Relaxed crystal structures

LaCu3Ga4O12 (Im-3), relaxed in r2SCAN:
{"group": "Im-3", "cell": {"a": 7.349}, "sites": [["La", "2a", 0, 0, 0], ["Cu", "6b", 0, 0.5, 0.5], ["Ga", "8c", 0.25, 0.25, 0.25], ["O", "24g", 0, 0.1702, 0.3129]]}

Cu2NiSnO4 (P2/m), relaxed in r2SCAN:
{"group": "P2/m", "cell": {"a": 5.331, "b": 3.157, "c": 6.043, "beta": 107.75}, "sites": [["Cu", "1a", 0, 0, 0], ["Cu", "1e", 0.5, 0.5, 0], ["Ni", "1f", 0, 0.5, 0.5], ["Sn", "1g", 0.5, 0, 0.5], ["O", "2m", 0.1086, 0, 0.3206], ["O", "2n", 0.3972, 0.5, 0.6821]]}

Cu2NiSnO4 (C2/m), relaxed in r2SCAN:
{"group": "C2/m", "cell": {"a": 11.643, "b": 3.15, "c": 5.345, "beta": 98.93}, "sites": [["Ni", "2a", 0, 0, 0], ["Sn", "2d", 0, 0.5, 0.5], ["Cu", "4i", 0.2538, 0, 0.7479], ["O", "4i", 0.4127, 0, 0.8016], ["O", "4i", 0.0931, 0, 0.6949]]}
